Relaxed structures from a DFT study of SiH2 adsorbed on fluorinated monoclinic HfO2(-111), with 18.3 F per nm²

They can include metastable forms and reference structures, such as a clean host or a free molecule. Learned potentials proposed many of the starting structures, and made any amorphous part.

A slab (F48H2Hf36O48Si), relaxed in r2SCAN+rVV10 with the first 48 atoms held:
135
Lattice="11.8704 0 0 -4.9449 11.0328 0 0 0 28" pbc="T T F"
F 9.338 1.95 5.002
F 3.736 5.632 5
F -1.868 9.308 5
F 6.496 1.331 5.55
F 0.893 5.012 5.549
F 7.156 8.689 5.55
F 2.478 2.905 5.79
F 8.741 6.584 5.793
F 3.136 10.257 5.793
F -0.059 2.375 5.91
F 6.208 6.051 5.912
F 0.603 9.726 5.913
F 7.902 3.656 6.112
F 2.297 7.333 6.113
F -3.308 11.009 6.113
F 10.588 0.273 6.436
F 4.982 3.952 6.436
F -0.624 7.63 6.437
O 4.238 0.622 6.831
Hf 9.644 2.478 6.787
O -1.368 4.301 6.831
Hf 4.039 6.155 6.787
O 4.898 7.978 6.832
Hf -1.566 9.832 6.787
Hf 6.326 0.195 7.047
Hf 0.721 3.875 7.045
Hf 6.986 7.552 7.046
Hf 3.796 2.488 7.232
Hf -1.809 6.166 7.234
Hf 4.457 9.844 7.234
F 8.348 0.873 7.5
F 2.743 4.551 7.499
F -2.862 8.229 7.502
Hf 0.484 0.349 7.714
Hf 6.749 4.027 7.713
Hf 1.143 7.705 7.713
F 1.806 2.053 7.871
O 5.873 2.157 7.941
F 8.072 5.729 7.873
O 0.267 5.835 7.941
F 2.467 9.407 7.875
O 6.533 9.512 7.942
O -0.677 2.062 8.205
O 5.588 5.74 8.205
O -0.017 9.419 8.206
O 8.494 3.226 8.455
O 2.889 6.904 8.455
O -2.716 10.583 8.455
O 3.814 2.908 9.175
O -1.792 6.597 9.167
O 4.452 10.253 9.18
O 6.618 0.198 9.506
O 0.998 3.874 9.522
O 7.25 7.532 9.461
O 0.209 0.266 9.821
O 6.497 3.928 9.81
O 0.878 7.625 9.811
Hf 5.492 1.99 10.111
Hf -0.124 5.658 10.117
Hf 6.172 9.311 10.071
O 4.207 0.433 10.274
O -1.401 4.087 10.266
Hf 5.964 5.971 10.284
O 4.879 7.767 10.31
Hf 0.374 9.671 10.289
Hf -0.253 2.312 10.39
Hf 8.553 3.46 10.493
O 4.006 5.376 10.504
Hf 2.921 7.16 10.506
Hf -2.702 10.85 10.491
O 9.638 1.668 10.597
O -1.561 9.045 10.552
Hf 8.346 0.095 10.742
Hf 2.745 3.793 10.732
Hf -2.85 7.487 10.714
O 1.828 1.837 11.044
O 8.04 5.522 10.998
O 2.413 9.188 11.091
O 1.631 5.626 11.334
O -3.989 9.237 11.286
O 7.237 1.901 11.393
O 4.542 2.97 11.643
O -1.214 6.522 11.643
O 5.101 10.188 11.627
O 0.455 10.104 12.332
O -0.155 2.721 12.386
O 5.985 6.102 12.356
O -2.408 10.879 12.542
O 8.847 3.658 12.624
O 3.304 7.332 12.642
O 2.379 3.691 12.836
F 0.174 0.132 12.883
O -3.268 7.341 12.874
F 0.705 7.532 12.919
O 3.078 10.96 12.937
Hf 7.759 5.421 13.066
Hf 2.131 9.089 13.231
Hf 1.67 1.733 13.27
F 6.217 8.557 13.309
F -0.09 5.102 13.446
F 6.439 3.698 13.524
Hf 5.17 10.631 13.545
F 5.613 1.435 13.637
Hf 7.76 1.949 13.613
Hf 4.279 3.152 13.628
Hf 2.018 5.677 13.601
Hf -1.244 7.069 13.643
Hf -3.633 9.357 13.669
Hf -0.751 10.851 13.757
O 9.756 1.485 13.9
O -1.585 8.996 13.918
Hf 4.92 6.946 14.005
Hf -1.287 3.369 14.088
O 3.979 5.196 14.058
F -2.386 5.481 14.325
F 4.005 9.145 14.367
F 6.742 6.05 14.71
F 2.253 7.472 14.746
F 0.982 9.847 14.726
F 2.071 0.076 14.794
F 0.312 2.159 14.753
F 2.854 2.609 15.037
F 8.533 3.326 14.975
F 6.524 10.242 14.977
F 7.343 1.123 15.319
F 1.612 4.934 15.282
F -0.335 6.937 15.309
F -3.659 8.328 15.28
F 5.251 2.974 15.788
F 4.458 0.565 15.926
F -0.97 3.95 15.856
F 4.877 7.271 15.87
Si 4.836 1.837 16.872
H 6.024 1.489 17.645
H 3.633 2.252 17.585

A slab (F48H2Hf36O48Si), relaxed in r2SCAN+rVV10 with the first 48 atoms held:
135
Lattice="11.8704 0 0 -4.9449 11.0328 0 0 0 28" pbc="T T F"
F 9.338 1.95 5.002
F 3.736 5.632 5
F -1.868 9.308 5
F 6.496 1.331 5.55
F 0.893 5.012 5.549
F 7.156 8.689 5.55
F 2.478 2.905 5.79
F 8.741 6.584 5.793
F 3.136 10.257 5.793
F -0.059 2.375 5.91
F 6.208 6.051 5.912
F 0.603 9.726 5.913
F 7.902 3.656 6.112
F 2.297 7.333 6.113
F -3.308 11.009 6.113
F 10.588 0.273 6.436
F 4.982 3.952 6.436
F -0.624 7.63 6.437
O 4.238 0.622 6.831
Hf 9.644 2.478 6.787
O -1.368 4.301 6.831
Hf 4.039 6.155 6.787
O 4.898 7.978 6.832
Hf -1.566 9.832 6.787
Hf 6.326 0.195 7.047
Hf 0.721 3.875 7.045
Hf 6.986 7.552 7.046
Hf 3.796 2.488 7.232
Hf -1.809 6.166 7.234
Hf 4.457 9.844 7.234
F 8.348 0.873 7.5
F 2.743 4.551 7.499
F -2.862 8.229 7.502
Hf 0.484 0.349 7.714
Hf 6.749 4.027 7.713
Hf 1.143 7.705 7.713
F 1.806 2.053 7.871
O 5.873 2.157 7.941
F 8.072 5.729 7.873
O 0.267 5.835 7.941
F 2.467 9.407 7.875
O 6.533 9.512 7.942
O -0.677 2.062 8.205
O 5.588 5.74 8.205
O -0.017 9.419 8.206
O 8.494 3.226 8.455
O 2.889 6.904 8.455
O -2.716 10.583 8.455
O 3.804 2.911 9.177
O -1.779 6.591 9.174
O 4.452 10.246 9.182
O 6.6 0.2 9.503
O 0.997 3.866 9.505
O 7.245 7.548 9.521
O 0.215 0.241 9.807
O 6.476 3.926 9.824
O 0.872 7.606 9.817
Hf 5.487 1.988 10.116
Hf -0.116 5.64 10.087
Hf 6.139 9.307 10.091
O 4.207 0.425 10.287
Hf -0.303 2.29 10.286
O -1.4 4.066 10.257
Hf 6 5.992 10.324
O 4.855 7.762 10.293
Hf 0.365 9.665 10.281
O -1.568 9.055 10.39
O 9.614 1.666 10.532
Hf 8.528 3.479 10.507
O 4.028 5.356 10.549
Hf 2.917 7.142 10.519
Hf -2.661 10.801 10.455
Hf 8.359 0.092 10.75
Hf 2.754 3.806 10.74
Hf -2.812 7.474 10.817
O 1.777 1.811 11.002
O 8.024 5.497 11.067
O 2.384 9.207 11.054
O -4 9.258 11.329
O 7.225 1.891 11.365
O 1.637 5.587 11.352
O -1.242 6.409 11.636
O 4.393 2.83 11.676
O 5.114 10.191 11.672
O -0.276 2.481 12.341
O 6.012 6.237 12.387
O 0.358 9.969 12.399
O 8.886 3.606 12.614
O 3.301 7.405 12.595
O -2.293 10.95 12.637
F 0.726 7.516 12.807
O 2.319 3.607 12.9
O 3.035 10.966 12.912
Hf 1.469 1.744 13.049
F 6.29 3.696 13.044
F 0.185 0.021 13.096
Hf 7.703 5.308 13.215
O 8.467 7.155 13.243
Hf 2.143 9.077 13.162
F -0.054 4.848 13.265
Hf -3.46 9.197 13.369
F 5.514 1.346 13.506
Hf -1.295 7.072 13.505
Hf 7.614 1.959 13.598
F 6.269 8.67 13.565
Hf 4.31 3.38 13.671
Hf 1.833 5.705 13.726
Hf 5.11 10.688 13.671
O 3.887 5.291 13.949
O 9.609 1.558 13.973
Hf -1.348 3.352 14.026
Hf 4.887 7.039 13.999
Hf -0.679 10.704 13.961
F 3.237 1.683 14.347
F -2.225 5.371 14.325
O -1.554 8.928 14.318
F 3.942 9.149 14.346
F 0.427 2.288 14.687
F 7.959 3.64 14.786
F 6.514 5.873 14.768
F 2.36 7.422 14.752
F 1.049 9.806 14.764
F 0.106 6.588 14.91
F -3.121 10.743 14.991
F 7.298 1.092 15.265
F 1.747 4.599 15.268
F 5.161 3.14 15.361
F 5.962 10.544 15.374
F -3.674 8.635 15.617
F -1.358 3.547 15.898
F 4.874 7.355 15.864
F -1.108 10.7 16.087
Si -2.558 9.691 16.38
H -1.739 8.617 16.958
H -3.295 10.454 17.385

A slab (F48H2Hf36O48Si), relaxed in r2SCAN+rVV10 with the first 48 atoms held:
135
Lattice="11.8704 0 0 -4.9449 11.0328 0 0 0 28" pbc="T T F"
F 9.338 1.95 5.002
F 3.736 5.632 5
F -1.868 9.308 5
F 6.496 1.331 5.55
F 0.893 5.012 5.549
F 7.156 8.689 5.55
F 2.478 2.905 5.79
F 8.741 6.584 5.793
F 3.136 10.257 5.793
F -0.059 2.375 5.91
F 6.208 6.051 5.912
F 0.603 9.726 5.913
F 7.902 3.656 6.112
F 2.297 7.333 6.113
F -3.308 11.009 6.113
F 10.588 0.273 6.436
F 4.982 3.952 6.436
F -0.624 7.63 6.437
O 4.238 0.622 6.831
Hf 9.644 2.478 6.787
O -1.368 4.301 6.831
Hf 4.039 6.155 6.787
O 4.898 7.978 6.832
Hf -1.566 9.832 6.787
Hf 6.326 0.195 7.047
Hf 0.721 3.875 7.045
Hf 6.986 7.552 7.046
Hf 3.796 2.488 7.232
Hf -1.809 6.166 7.234
Hf 4.457 9.844 7.234
F 8.348 0.873 7.5
F 2.743 4.551 7.499
F -2.862 8.229 7.502
Hf 0.484 0.349 7.714
Hf 6.749 4.027 7.713
Hf 1.143 7.705 7.713
F 1.806 2.053 7.871
O 5.873 2.157 7.941
F 8.072 5.729 7.873
O 0.267 5.835 7.941
F 2.467 9.407 7.875
O 6.533 9.512 7.942
O -0.677 2.062 8.205
O 5.588 5.74 8.205
O -0.017 9.419 8.206
O 8.494 3.226 8.455
O 2.889 6.904 8.455
O -2.716 10.583 8.455
O 3.806 2.902 9.175
O -1.797 6.601 9.171
O 4.478 10.252 9.185
O 6.586 0.189 9.528
O 1 3.889 9.49
O 7.261 7.54 9.508
O 0.207 0.243 9.821
O 6.474 3.911 9.815
O 0.879 7.616 9.818
Hf 5.489 1.948 10.095
Hf -0.116 5.661 10.098
Hf 6.148 9.317 10.094
O -1.403 4.103 10.234
O 4.185 0.41 10.294
Hf -0.315 2.321 10.288
Hf 5.977 5.966 10.296
O 4.868 7.742 10.277
Hf 0.388 9.673 10.312
O 9.632 1.687 10.381
Hf 8.547 3.449 10.467
O 4.017 5.354 10.541
Hf 2.925 7.166 10.511
Hf -2.697 10.807 10.5
O -1.574 9.033 10.554
Hf 2.756 3.794 10.71
Hf -2.857 7.467 10.745
Hf 8.412 0.119 10.846
O 1.737 1.863 10.988
O 8.04 5.483 11.01
O 2.395 9.18 11.116
O 7.207 1.887 11.354
O 1.628 5.588 11.351
O -3.957 9.255 11.351
O -1.208 6.478 11.645
O 4.428 2.819 11.672
O 5.036 10.079 11.657
O -0.31 2.628 12.382
O 6.009 6.152 12.351
O 0.39 10.003 12.394
O 2.59 0.067 12.615
O 8.929 3.582 12.581
O 3.285 7.304 12.642
F 0.126 0.144 12.836
O 2.375 3.648 12.879
O 8.587 7.257 12.886
Hf 1.436 1.821 13.047
F 0.69 7.412 12.964
F 6.4 3.688 13.093
Hf 7.75 5.347 13.093
Hf 2.096 9.015 13.242
F 6.248 8.537 13.314
O 2.896 10.839 13.284
Hf 7.8 1.872 13.397
F -0.09 5.013 13.51
Hf 5.041 10.739 13.544
F 5.581 1.32 13.578
Hf 4.412 3.331 13.647
Hf 1.988 5.668 13.6
Hf -1.269 6.973 13.627
Hf -3.682 9.311 13.733
O -1.602 8.906 13.758
Hf -0.778 10.718 13.903
O 3.996 5.236 13.968
Hf 4.945 7.016 13.995
Hf -1.415 3.312 14.176
F 3.225 1.774 14.34
O 9.652 1.49 14.389
F -2.391 5.404 14.354
F 4.073 9.048 14.361
F 0.413 2.268 14.733
F 6.682 5.94 14.701
F 8.189 3.443 14.811
F 2.259 7.389 14.783
F 0.842 9.674 14.814
F 6.594 10.285 14.911
F -2.691 10.671 15.006
F 1.746 4.751 15.25
F -0.352 6.901 15.308
F 8.167 8.165 15.257
F 5.23 3.101 15.397
F 7.154 1.076 15.686
F 4.87 7.181 15.879
F 4.668 0.507 16.028
F -1.169 3.833 15.971
Si 6.045 0.868 16.832
H 1.47 10.676 17.545
H 5.841 2.073 17.625
